Relaxed structures from a DFT study of Ta on Al's site in AlN (P63mc)

They can include metastable forms and reference structures, such as a clean host or a free molecule. Learned potentials proposed many of the starting structures, and made any amorphous part.

A periodic cell (Al149N150Ta, charge +2), relaxed in DD-r2SCAN (23.6% exact exchange):
300
Lattice="15.468 0 0 -7.734 13.3956 0 0 0 14.8518" pbc="T T T"
Al -0.002 1.789 0
Al 3.093 1.789 0
Al 9.279 1.784 -0.001
Al -1.546 4.464 0
Al 4.637 4.464 0
Al 7.732 4.459 0.002
Al 10.827 4.459 0.002
Al -3.09 7.142 0.005
Al 0.001 7.144 0
Al 3.09 7.144 0
Al 6.18 7.142 0.005
Al 9.279 7.141 0.019
Al -4.639 9.825 0.019
Al -1.542 9.826 0.002
Al 4.633 9.826 0.002
Al 7.73 9.825 0.019
Al -6.189 12.509 0.005
Al -3.09 12.507 0.002
Al 0.001 12.504 -0.001
Al 3.09 12.504 -0.001
Al 6.181 12.507 0.002
N -0.002 1.787 1.891
N 3.092 1.787 1.891
N 6.187 1.786 1.889
N 9.279 1.785 1.889
N 12.372 1.786 1.889
N -1.548 4.465 1.891
N 1.545 4.465 1.89
N 4.638 4.465 1.891
N 7.732 4.462 1.892
N 10.827 4.462 1.892
N -3.091 7.143 1.896
N -0.001 7.144 1.891
N 3.091 7.144 1.891
N 6.182 7.143 1.896
N 9.279 7.146 1.923
N -4.643 9.823 1.923
N -1.545 9.825 1.892
N 1.545 9.825 1.889
N 4.636 9.825 1.892
N 7.734 9.823 1.923
N -6.189 12.507 1.896
N -3.092 12.505 1.892
N 0 12.503 1.889
N 3.091 12.503 1.889
N 6.183 12.505 1.892
Al 1.545 0.903 2.472
Al 4.641 0.899 2.47
Al 7.733 0.893 2.471
Al 10.826 0.893 2.471
Al 13.918 0.899 2.47
Al 0 3.573 2.472
Al 3.091 3.573 2.472
Al 6.182 3.568 2.47
Al 9.279 3.566 2.471
Al 12.377 3.568 2.47
Al -1.54 6.247 2.472
Al 1.545 6.25 2.472
Al 4.631 6.247 2.473
Al 7.72 6.239 2.465
Al 10.839 6.239 2.465
Al -3.078 8.925 2.465
Al 0.004 8.929 2.47
Al 3.087 8.929 2.47
Al 6.169 8.925 2.465
Al 9.279 8.931 2.478
Al -4.638 11.627 2.465
Al -1.543 11.613 2.471
Al 1.545 11.611 2.471
Al 4.634 11.613 2.471
Al 7.729 11.627 2.465
N 1.545 0.897 4.367
N 4.639 0.897 4.363
N 7.732 0.893 4.363
N 10.826 0.893 4.363
N 13.92 0.897 4.363
N 0 3.573 4.365
N 3.091 3.573 4.365
N 6.182 3.57 4.363
N 9.279 3.571 4.365
N 12.377 3.57 4.363
N -1.545 6.25 4.367
N 4.636 6.25 4.367
N 7.722 6.242 4.366
N 10.837 6.242 4.366
N 1.545 6.25 4.365
N -3.082 8.926 4.366
N 0.002 8.929 4.363
N 3.089 8.929 4.363
N 6.173 8.926 4.366
N 9.279 8.931 4.436
N -4.639 11.623 4.366
N -1.547 11.611 4.365
N 1.545 11.61 4.363
N 4.638 11.611 4.365
N 7.73 11.624 4.366
Al -0.003 1.791 4.945
Al 3.094 1.791 4.945
Al 6.188 1.785 4.944
Al 9.279 1.781 4.946
Al 12.371 1.785 4.944
Al 7.727 4.446 4.94
Al 10.831 4.446 4.94
Al -1.545 4.461 4.945
Al 1.545 4.465 4.946
Al 4.635 4.461 4.946
Al -3.082 7.137 4.94
Al 0.004 7.144 4.945
Al 3.087 7.144 4.946
Al 6.173 7.137 4.94
Al 9.279 7.098 4.864
Al -4.601 9.847 4.864
Al -1.529 9.829 4.94
Al 1.545 9.826 4.944
Al 4.62 9.829 4.94
Al 7.692 9.847 4.864
Al -6.189 12.518 4.94
Al -3.081 12.517 4.94
Al 0.003 12.506 4.946
Al 3.088 12.506 4.946
Al 6.172 12.517 4.94
N -0.003 1.785 6.839
N 3.094 1.785 6.839
N 6.189 1.784 6.837
N 9.279 1.783 6.838
N 12.37 1.784 6.837
N 7.73 4.448 6.836
N 10.829 4.448 6.836
N -1.55 4.464 6.839
N 1.545 4.465 6.839
N 4.641 4.464 6.839
N -3.098 7.147 6.841
N -0.001 7.147 6.839
N 3.092 7.147 6.839
N 6.189 7.146 6.841
N 9.279 7.081 6.819
N -1.532 9.83 6.836
N 1.545 9.828 6.837
N 4.623 9.83 6.836
N -4.587 9.855 6.819
N 7.677 9.856 6.819
N -6.189 12.499 6.841
N -3.081 12.514 6.836
N 0.002 12.505 6.838
N 3.089 12.505 6.838
N 6.172 12.514 6.836
Al 1.545 0.912 7.425
Al 4.647 0.908 7.425
Al 7.735 0.892 7.424
Al 10.824 0.892 7.424
Al 13.912 0.908 7.425
Al 0.001 3.574 7.424
Al 3.09 3.574 7.424
Al 6.177 3.559 7.425
Al 9.279 3.556 7.427
Al 12.382 3.559 7.425
Al -1.532 6.242 7.425
Al 1.545 6.249 7.424
Al 4.623 6.242 7.425
Al 7.675 6.189 7.438
Al 10.883 6.189 7.438
Al -3.013 8.912 7.438
Al 0.015 8.93 7.425
Al 3.076 8.93 7.425
Al 6.103 8.912 7.438
Ta 9.279 8.931 7.357
Al -1.534 11.618 7.427
Al 1.545 11.612 7.424
Al 4.624 11.618 7.427
Al -4.616 11.69 7.438
Al 7.707 11.69 7.438
N 1.545 0.89 9.314
N 4.638 0.894 9.315
N 7.732 0.894 9.315
N 10.827 0.894 9.315
N 13.92 0.894 9.315
N -0.001 3.572 9.314
N 3.092 3.572 9.314
N 6.185 3.573 9.315
N 9.279 3.574 9.316
N 12.374 3.573 9.315
N -1.551 6.253 9.314
N 1.545 6.251 9.314
N 4.642 6.253 9.314
N 7.733 6.252 9.313
N 10.825 6.252 9.313
N -3.096 8.931 9.313
N -0.001 8.93 9.315
N 3.092 8.93 9.315
N 6.187 8.931 9.313
N 9.279 8.931 9.295
N -4.642 11.609 9.313
N -1.55 11.609 9.316
N 1.545 11.609 9.315
N 4.641 11.609 9.316
N 7.733 11.609 9.313
Al -0.002 1.79 9.903
Al 3.093 1.79 9.903
Al 6.187 1.785 9.904
Al 9.279 1.782 9.903
Al 12.371 1.785 9.904
Al 7.729 4.449 9.911
Al 10.83 4.449 9.911
Al -1.545 4.463 9.903
Al 1.545 4.465 9.901
Al 4.636 4.463 9.903
Al -3.085 7.139 9.916
Al 0.002 7.143 9.903
Al 3.089 7.143 9.903
Al 6.176 7.139 9.916
Al 9.279 7.082 9.941
Al -1.532 9.829 9.911
Al 1.545 9.825 9.904
Al 4.623 9.829 9.911
Al -4.588 9.855 9.941
Al 7.679 9.855 9.941
Al -6.189 12.514 9.916
Al -3.083 12.514 9.911
Al 0.002 12.505 9.903
Al 3.089 12.505 9.903
Al 6.173 12.514 9.911
N -0.001 1.785 11.791
N 3.092 1.785 11.791
N 6.185 1.786 11.791
N 9.279 1.788 11.791
N 12.373 1.786 11.791
N -1.549 4.466 11.791
N 1.545 4.465 11.79
N 4.64 4.466 11.791
N 7.733 4.47 11.795
N 10.825 4.47 11.795
N -3.098 7.146 11.798
N -0.002 7.145 11.791
N 3.093 7.145 11.791
N 6.189 7.146 11.798
N 9.279 7.15 11.8
N -4.647 9.821 11.8
N -1.552 9.822 11.795
N 1.545 9.823 11.791
N 4.643 9.822 11.795
N 7.737 9.821 11.8
N -6.189 12.499 11.798
N -3.098 12.5 11.795
N -0.002 12.502 11.791
N 3.093 12.502 11.791
N 6.189 12.5 11.795
Al 1.545 0.899 12.381
Al 4.639 0.897 12.38
Al 7.733 0.893 12.378
Al 10.826 0.893 12.378
Al 13.92 0.897 12.38
Al 0 3.573 12.377
Al 3.091 3.573 12.377
Al 6.183 3.571 12.38
Al 9.279 3.569 12.382
Al 12.376 3.571 12.38
Al -1.543 6.249 12.381
Al 4.634 6.249 12.381
Al 7.727 6.247 12.395
Al 10.832 6.247 12.395
Al 1.545 6.25 12.377
Al -3.088 8.928 12.395
Al 0.001 8.929 12.38
Al 3.089 8.929 12.38
Al 6.179 8.928 12.395
Al 9.279 8.931 12.407
Al -4.641 11.617 12.396
Al -1.545 11.611 12.382
Al 1.545 11.61 12.378
Al 4.636 11.611 12.382
Al 7.732 11.617 12.395
N 1.545 0.893 14.269
N 4.638 0.893 14.268
N 7.732 0.893 14.266
N 10.826 0.893 14.266
N 13.92 0.893 14.268
N -0.001 3.572 14.266
N 3.092 3.572 14.266
N 6.186 3.573 14.268
N 9.279 3.572 14.269
N 12.373 3.573 14.268
N -1.549 6.252 14.269
N 1.545 6.251 14.266
N 4.64 6.252 14.269
N 7.735 6.254 14.281
N 10.824 6.254 14.281
N -3.098 8.932 14.281
N -0.002 8.93 14.268
N 3.093 8.93 14.268
N 6.189 8.932 14.281
N 9.279 8.931 14.291
N -4.642 11.606 14.281
N -1.548 11.61 14.269
N 1.545 11.61 14.266
N 4.639 11.61 14.269
N 7.733 11.606 14.281
Al 6.187 1.786 14.85
Al 12.372 1.786 14.85
Al 1.545 4.465 14.85
Al 1.545 9.825 14.85

A periodic cell (Al149N150Ta, charge +1, net moment 1 μB), relaxed in DD-r2SCAN (23.6% exact exchange):
300
Lattice="15.468 0 0 -7.734 13.3956 0 0 0 14.8518" pbc="T T T"
Al 0 1.784 0
Al 6.186 1.788 -0.001
Al 9.28 1.788 -0.001
Al 12.375 1.786 -0.001
Al -1.548 4.46 -0.001
Al 1.546 4.46 0
Al 4.641 4.465 -0.001
Al 7.733 4.466 -0.001
Al 10.825 4.465 -0.001
Al -3.098 7.142 -0.001
Al -0.001 7.145 0.015
Al 3.096 7.143 0.002
Al 6.187 7.144 0
Al 9.279 7.144 -0.001
Al -1.546 9.822 0.014
Al 1.545 9.823 0.016
Al 4.644 9.826 0
Al -6.188 12.503 -0.001
Al -0.001 12.507 -0.001
Al 3.097 12.506 -0.001
Al 6.189 12.504 0
N 0 1.785 1.89
N 3.092 1.785 1.888
N 6.186 1.788 1.89
N 9.28 1.788 1.89
N 12.375 1.786 1.888
N -1.548 4.46 1.889
N 1.546 4.461 1.89
N 4.639 4.466 1.891
N 7.732 4.466 1.89
N 10.825 4.465 1.89
N -3.099 7.141 1.888
N -0.001 7.149 1.923
N 3.096 7.143 1.892
N 6.186 7.144 1.891
N 9.278 7.144 1.89
N -4.644 9.825 1.887
N -1.542 9.82 1.92
N 1.542 9.822 1.923
N 4.643 9.826 1.89
N 7.734 9.825 1.888
N -6.188 12.503 1.89
N -3.097 12.504 1.887
N 0 12.508 1.888
N 3.097 12.506 1.889
N 6.188 12.503 1.89
Al 1.546 0.892 2.472
Al 4.639 0.896 2.47
Al 7.733 0.9 2.473
Al 10.828 0.898 2.471
Al 13.921 0.893 2.473
Al -0.002 3.568 2.472
Al 3.095 3.568 2.471
Al 6.187 3.573 2.473
Al 9.278 3.573 2.473
Al 12.37 3.569 2.47
Al -1.561 6.24 2.464
Al 1.557 6.241 2.466
Al 4.644 6.249 2.475
Al 10.82 6.248 2.473
Al 7.732 6.251 2.473
Al -3.108 8.925 2.464
Al -0.001 8.93 2.502
Al 3.107 8.926 2.466
Al 6.191 8.93 2.471
Al 9.277 8.93 2.47
Al -4.643 11.611 2.471
Al -1.549 11.624 2.464
Al 1.549 11.627 2.464
Al 4.643 11.613 2.472
Al 7.734 11.61 2.472
N 1.547 0.893 4.364
N 4.639 0.898 4.361
N 7.733 0.899 4.366
N 10.827 0.901 4.361
N 13.92 0.894 4.364
N -0.002 3.57 4.365
N 3.096 3.568 4.362
N 6.185 3.574 4.365
N 9.277 3.574 4.365
N 12.367 3.569 4.361
N -1.565 6.236 4.355
N 1.558 6.237 4.359
N 10.822 6.249 4.366
N 4.639 6.252 4.369
N 7.731 6.251 4.365
N -3.112 8.922 4.353
N 3.111 8.927 4.359
N 6.192 8.929 4.362
N 9.275 8.928 4.361
N -4.641 11.609 4.364
N -1.549 11.629 4.354
N 1.551 11.632 4.356
N 4.641 11.612 4.366
N 7.734 11.61 4.364
N 0.002 8.929 4.477
Al -0.001 1.781 4.948
Al 3.092 1.784 4.947
Al 6.184 1.791 4.947
Al 9.28 1.791 4.948
Al 12.374 1.786 4.947
Al -1.557 4.447 4.946
Al 1.551 4.446 4.944
Al 4.64 4.464 4.948
Al 7.731 4.466 4.948
Al 10.823 4.463 4.948
Al -3.105 7.139 4.944
Al -0.004 7.077 4.891
Al 3.097 7.142 4.944
Al 6.188 7.145 4.948
Al 9.275 7.144 4.947
Al -4.657 9.825 4.944
Al 4.659 9.829 4.944
Al 7.735 9.825 4.947
Al -1.604 9.856 4.901
Al 1.603 9.86 4.891
Al -6.189 12.504 4.948
Al -3.103 12.516 4.944
Al -0.001 12.515 4.944
Al 3.105 12.52 4.946
Al 6.191 12.505 4.948
N 0 1.78 6.839
N 3.091 1.783 6.838
N 6.183 1.79 6.84
N 9.28 1.789 6.842
N 12.376 1.785 6.838
N -1.562 4.432 6.838
N 1.552 4.436 6.837
N 4.635 4.468 6.841
N 7.73 4.467 6.84
N 10.824 4.464 6.842
N -0.031 6.989 6.81
N -3.097 7.145 6.842
N 6.182 7.147 6.841
N 9.275 7.145 6.84
N 3.076 7.154 6.843
N -4.665 9.827 6.836
N 4.668 9.833 6.837
N 7.735 9.826 6.838
N -1.656 9.885 6.794
N 1.667 9.928 6.811
N -6.189 12.504 6.839
N -3.109 12.521 6.836
N -0.003 12.504 6.842
N 3.115 12.532 6.838
N 6.193 12.505 6.839
Ta 0.054 8.901 7.241
Al 1.546 0.891 7.425
Al 4.634 0.904 7.427
Al 7.729 0.907 7.427
Al 10.834 0.912 7.43
Al 13.922 0.892 7.426
Al -0.004 3.556 7.427
Al 3.1 3.557 7.428
Al 6.185 3.576 7.426
Al 9.275 3.575 7.426
Al 12.361 3.557 7.43
Al -1.608 6.182 7.447
Al 1.579 6.187 7.439
Al 4.643 6.249 7.427
Al 10.813 6.248 7.427
Al 7.73 6.251 7.426
Al -3.15 8.931 7.436
Al 3.166 8.933 7.439
Al 6.203 8.932 7.429
Al 9.268 8.93 7.427
Al -4.648 11.614 7.424
Al 4.652 11.621 7.427
Al 7.736 11.611 7.425
Al -1.575 11.657 7.435
Al 1.576 11.698 7.448
N 1.547 0.892 9.316
N 4.641 0.892 9.318
N 7.733 0.892 9.317
N 10.827 0.896 9.32
N 13.92 0.893 9.317
N -0.001 3.571 9.318
N 3.094 3.569 9.318
N 6.185 3.573 9.316
N 9.278 3.573 9.316
N 12.371 3.571 9.32
N -1.55 6.245 9.325
N 1.549 6.242 9.316
N 4.637 6.253 9.316
N 7.732 6.252 9.316
N 10.827 6.252 9.317
N -3.092 8.928 9.316
N 0.017 8.921 9.312
N 3.103 8.933 9.316
N 6.19 8.931 9.318
N 9.282 8.93 9.318
N -4.638 11.608 9.316
N -1.544 11.609 9.316
N 1.551 11.615 9.325
N 4.641 11.611 9.318
N 7.735 11.609 9.316
Al 0 1.782 9.903
Al 3.093 1.783 9.905
Al 6.186 1.788 9.903
Al 9.28 1.789 9.904
Al 12.375 1.786 9.907
Al -1.549 4.454 9.913
Al 1.548 4.452 9.911
Al 4.64 4.464 9.903
Al 7.732 4.466 9.902
Al 10.824 4.464 9.904
Al -3.099 7.142 9.912
Al 0.006 7.12 9.919
Al 3.096 7.143 9.91
Al 6.188 7.144 9.903
Al 9.278 7.144 9.903
Al -4.644 9.825 9.907
Al -1.553 9.827 9.903
Al 1.571 9.83 9.92
Al 4.652 9.829 9.911
Al 7.736 9.825 9.905
Al -6.187 12.502 9.901
Al -3.097 12.504 9.907
Al -0.001 12.508 9.912
Al 3.102 12.511 9.914
Al 6.191 12.504 9.903
N 0 1.785 11.792
N 3.094 1.785 11.793
N 6.187 1.786 11.792
N 9.28 1.786 11.793
N 12.374 1.786 11.795
N -1.547 4.465 11.799
N 1.546 4.466 11.798
N 4.639 4.466 11.792
N 7.733 4.466 11.792
N 10.827 4.466 11.793
N -3.092 7.145 11.799
N 0 7.144 11.799
N 3.09 7.146 11.797
N 6.185 7.145 11.792
N 9.28 7.144 11.792
N -4.637 9.822 11.795
N -1.542 9.821 11.791
N 1.547 9.823 11.799
N 4.639 9.824 11.798
N 7.735 9.823 11.793
N -6.186 12.502 11.791
N -3.091 12.5 11.795
N 0 12.501 11.799
N 3.094 12.503 11.799
N 6.188 12.502 11.792
Al 1.547 0.892 12.377
Al 4.641 0.894 12.378
Al 7.733 0.896 12.379
Al 10.827 0.896 12.38
Al 13.922 0.893 12.378
Al 0 3.568 12.381
Al 3.095 3.57 12.379
Al 6.187 3.573 12.377
Al 9.279 3.573 12.377
Al 12.371 3.571 12.38
Al -1.549 6.249 12.387
Al 1.547 6.249 12.388
Al 4.641 6.25 12.379
Al 7.733 6.251 12.377
Al 10.824 6.25 12.379
Al -3.093 8.931 12.384
Al 0 8.93 12.39
Al 3.096 8.931 12.389
Al 6.189 8.93 12.379
Al 9.28 8.929 12.378
Al -4.641 11.61 12.378
Al -1.547 11.608 12.384
Al 1.548 11.612 12.387
Al 4.643 11.611 12.381
Al 7.735 11.61 12.377
N 1.546 0.892 14.267
N 4.641 0.893 14.267
N 7.733 0.894 14.267
N 10.826 0.894 14.268
N 13.921 0.893 14.268
N 0 3.571 14.269
N 3.094 3.572 14.268
N 6.186 3.573 14.267
N 9.279 3.573 14.267
N 12.373 3.572 14.268
N -1.544 6.253 14.278
N 1.543 6.253 14.279
N 4.639 6.252 14.268
N 7.733 6.251 14.267
N 10.826 6.251 14.267
N -3.09 8.932 14.276
N 0.001 8.93 14.282
N 3.091 8.932 14.28
N 6.187 8.93 14.268
N 9.281 8.93 14.267
N -4.641 11.61 14.267
N -1.547 11.605 14.276
N 1.547 11.606 14.278
N 4.641 11.61 14.269
N 7.734 11.61 14.267
Al 3.093 1.785 14.85
Al -4.644 9.825 14.849
Al 7.734 9.824 14.85
Al -3.097 12.504 14.849

A periodic cell (Al149N150Ta, net moment 2 μB), relaxed in DD-r2SCAN (23.6% exact exchange):
300
Lattice="15.468 0 0 -7.734 13.3956 0 0 0 14.8518" pbc="T T T"
Al -0.001 1.787 -0.001
Al 3.092 1.787 -0.001
Al 9.279 1.785 0.001
Al -1.547 4.465 -0.001
Al 1.545 4.465 0
Al 4.638 4.465 -0.001
Al -0.001 7.144 -0.001
Al 3.092 7.144 -0.001
Al 9.279 7.15 0.008
Al -4.646 9.821 0.008
Al 7.737 9.821 0.008
Al -0.001 12.503 0.001
Al 3.091 12.503 0
N -0.001 1.787 1.89
N 3.092 1.787 1.89
N 6.187 1.786 1.888
N 9.279 1.785 1.891
N 12.372 1.786 1.888
N -1.547 4.465 1.89
N 1.545 4.465 1.891
N 4.638 4.465 1.89
N 7.733 4.461 1.885
N 10.826 4.461 1.885
N -3.09 7.142 1.882
N -0.001 7.144 1.89
N 3.092 7.144 1.89
N 6.181 7.142 1.882
N 9.279 7.152 1.912
N -4.648 9.82 1.912
N -1.544 9.826 1.885
N 1.545 9.825 1.888
N 4.635 9.826 1.885
N 7.739 9.82 1.912
N -6.189 12.508 1.882
N -3.091 12.505 1.885
N -0.001 12.503 1.891
N 3.091 12.503 1.891
N 6.182 12.505 1.885
Al 1.545 0.896 2.475
Al 4.64 0.895 2.471
Al 7.733 0.893 2.474
Al 10.826 0.893 2.474
Al 13.919 0.895 2.471
Al -0.001 3.573 2.475
Al 3.092 3.573 2.475
Al 6.184 3.571 2.471
Al 9.279 3.571 2.473
Al 12.374 3.571 2.471
Al 7.723 6.245 2.464
Al 10.836 6.245 2.464
Al -1.546 6.25 2.475
Al 1.545 6.251 2.475
Al 4.637 6.25 2.475
Al -3.085 8.926 2.464
Al 0.001 8.93 2.471
Al 3.09 8.93 2.471
Al 6.175 8.926 2.464
Al 9.279 8.931 2.518
Al -4.641 11.621 2.464
Al -1.547 11.61 2.473
Al 1.545 11.61 2.474
Al 4.638 11.61 2.473
Al 7.732 11.621 2.464
N 7.714 6.236 4.347
N 10.844 6.236 4.347
N -3.072 8.923 4.347
N 6.163 8.923 4.346
N -4.637 11.633 4.347
N 7.728 11.633 4.346
N 1.545 0.896 4.367
N 4.64 0.9 4.36
N 7.732 0.893 4.365
N 10.827 0.893 4.365
N 13.919 0.9 4.36
N 0 3.573 4.366
N 3.091 3.573 4.366
N 6.181 3.568 4.36
N 9.279 3.572 4.365
N 12.378 3.568 4.36
N -1.546 6.25 4.367
N 1.545 6.25 4.366
N 4.637 6.25 4.367
N 0.005 8.928 4.36
N 3.086 8.928 4.36
N -1.547 11.61 4.365
N 1.545 11.609 4.365
N 4.638 11.61 4.365
N 9.279 8.931 4.476
Al -0.002 1.788 4.949
Al 3.093 1.788 4.949
Al 6.186 1.786 4.949
Al 12.373 1.786 4.949
Al -1.547 4.464 4.949
Al 1.545 4.465 4.95
Al 4.638 4.464 4.949
Al 7.725 4.453 4.949
Al 10.834 4.453 4.949
Al -3.094 7.144 4.948
Al 0 7.144 4.949
Al 3.091 7.144 4.949
Al 6.185 7.144 4.948
Al 9.279 7.071 4.924
Al -1.534 9.823 4.949
Al 1.545 9.823 4.949
Al 4.625 9.823 4.949
Al -4.578 9.86 4.923
Al 7.669 9.86 4.923
Al -6.189 12.504 4.948
Al -3.088 12.515 4.949
Al 6.179 12.515 4.949
Al 9.279 1.784 4.951
Al 0 12.504 4.951
Al 3.091 12.504 4.951
N -0.001 1.789 6.843
N 3.092 1.789 6.843
N 6.187 1.785 6.84
N 9.279 1.78 6.841
N 12.371 1.785 6.84
N 7.714 4.425 6.839
N 10.845 4.425 6.839
N -1.546 4.464 6.843
N 1.545 4.465 6.841
N 4.637 4.464 6.843
N 9.279 6.916 6.793
N -3.099 7.147 6.845
N 0.001 7.143 6.843
N 3.09 7.143 6.843
N 6.19 7.147 6.845
N -1.504 9.828 6.839
N 1.545 9.825 6.84
N 4.595 9.828 6.838
N -4.444 9.938 6.793
N 7.535 9.938 6.793
N -6.189 12.498 6.845
N -3.069 12.539 6.839
N 0.004 12.506 6.841
N 3.087 12.506 6.841
N 6.16 12.539 6.838
Ta 9.279 8.931 7.125
Al 1.545 0.898 7.427
Al 4.646 0.909 7.431
Al 7.733 0.893 7.425
Al 10.826 0.893 7.425
Al 13.913 0.909 7.431
Al 0.001 3.574 7.427
Al 3.09 3.574 7.427
Al 6.176 3.558 7.431
Al 9.279 3.563 7.424
Al 12.383 3.558 7.431
Al -1.544 6.249 7.427
Al 1.545 6.249 7.427
Al 4.635 6.249 7.427
Al 7.705 6.19 7.442
Al 10.854 6.19 7.442
Al -3.028 8.937 7.442
Al 0.016 8.929 7.431
Al 3.075 8.929 7.431
Al 6.119 8.937 7.442
Al -1.54 11.615 7.424
Al 1.545 11.61 7.425
Al 4.631 11.615 7.424
Al -4.603 11.665 7.442
Al 7.693 11.665 7.442
N 1.545 0.894 9.318
N 4.64 0.897 9.322
N 7.732 0.894 9.318
N 10.827 0.894 9.318
N 13.919 0.897 9.322
N -0.001 3.573 9.318
N 3.091 3.573 9.318
N 6.183 3.57 9.322
N 9.279 3.571 9.318
N 12.376 3.57 9.322
N 7.726 6.242 9.324
N 10.833 6.242 9.324
N -1.547 6.251 9.318
N 1.545 6.25 9.318
N 4.638 6.251 9.318
N -3.083 8.93 9.324
N 0.002 8.93 9.322
N 3.089 8.93 9.322
N 6.174 8.93 9.324
N 9.279 8.931 9.331
N -4.637 11.62 9.324
N -1.547 11.611 9.318
N 1.545 11.609 9.318
N 4.638 11.61 9.318
N 7.728 11.62 9.324
Al -0.001 1.787 9.903
Al 3.092 1.787 9.903
Al 6.187 1.786 9.906
Al 9.279 1.785 9.901
Al 12.372 1.786 9.906
Al -1.547 4.465 9.903
Al 1.545 4.465 9.903
Al 4.638 4.465 9.903
Al 7.732 4.459 9.909
Al 10.827 4.459 9.909
Al -3.095 7.144 9.907
Al 0 7.144 9.903
Al 3.091 7.144 9.903
Al 6.185 7.144 9.907
Al 9.279 7.15 9.889
Al -4.647 9.821 9.889
Al -1.543 9.826 9.909
Al 1.545 9.825 9.906
Al 4.634 9.826 9.909
Al 7.738 9.821 9.889
Al -6.189 12.503 9.907
Al -3.09 12.506 9.909
Al 0 12.504 9.901
Al 3.091 12.503 9.901
Al 6.181 12.506 9.909
N -0.001 1.787 11.793
N 3.092 1.787 11.793
N 6.186 1.786 11.796
N 9.279 1.785 11.792
N 12.372 1.786 11.796
N -1.547 4.465 11.793
N 1.545 4.465 11.793
N 4.638 4.465 11.793
N 7.732 4.463 11.798
N 10.826 4.463 11.798
N -3.095 7.145 11.798
N -0.001 7.144 11.793
N 3.092 7.144 11.793
N 6.186 7.145 11.798
N 9.279 7.141 11.791
N -4.639 9.825 11.791
N -1.546 9.825 11.798
N 1.545 9.824 11.796
N 4.637 9.825 11.798
N 7.73 9.825 11.791
N -6.189 12.503 11.798
N -3.093 12.504 11.798
N 0 12.503 11.792
N 3.091 12.503 11.792
N 6.184 12.504 11.798
Al 1.545 0.894 12.377
Al 4.639 0.895 12.378
Al 7.733 0.893 12.377
Al 10.826 0.893 12.377
Al 13.92 0.894 12.378
Al -0.001 3.573 12.377
Al 3.092 3.573 12.377
Al 6.185 3.572 12.378
Al 9.279 3.57 12.379
Al 12.374 3.572 12.378
Al -1.548 6.251 12.377
Al 1.545 6.251 12.377
Al 4.638 6.251 12.377
Al 7.736 6.252 12.378
Al 10.823 6.252 12.378
Al -3.097 8.933 12.378
Al 0 8.93 12.378
Al 3.091 8.93 12.378
Al 6.188 8.933 12.378
Al 9.279 8.931 12.367
Al -4.641 11.607 12.378
Al -1.546 11.611 12.379
Al 1.545 11.611 12.377
Al 4.637 11.611 12.378
Al 7.732 11.607 12.378
N 1.545 0.895 14.266
N 4.638 0.894 14.268
N 7.733 0.893 14.268
N 10.826 0.893 14.268
N 13.92 0.894 14.268
N -0.001 3.573 14.268
N 3.092 3.573 14.268
N 6.184 3.572 14.268
N 9.279 3.57 14.267
N 12.374 3.572 14.268
N -1.547 6.251 14.266
N 1.545 6.251 14.268
N 4.637 6.251 14.266
N 7.735 6.252 14.272
N 10.823 6.252 14.272
N -3.097 8.933 14.272
N -0.001 8.929 14.268
N 3.092 8.929 14.268
N 6.188 8.933 14.272
N 9.279 8.931 14.268
N -4.641 11.607 14.272
N -1.546 11.611 14.267
N 1.545 11.61 14.268
N 4.637 11.611 14.267
N 7.732 11.607 14.272
Al 7.733 4.463 14.848
Al 10.826 4.463 14.848
Al -3.093 7.143 14.846
Al 6.184 7.143 14.846
Al -1.546 9.825 14.848
Al 4.637 9.825 14.848
Al -6.189 12.505 14.846
Al -3.093 12.504 14.848
Al 6.184 12.504 14.848
Al 6.186 1.786 14.85
Al 12.373 1.786 14.85
Al 1.545 9.824 14.85
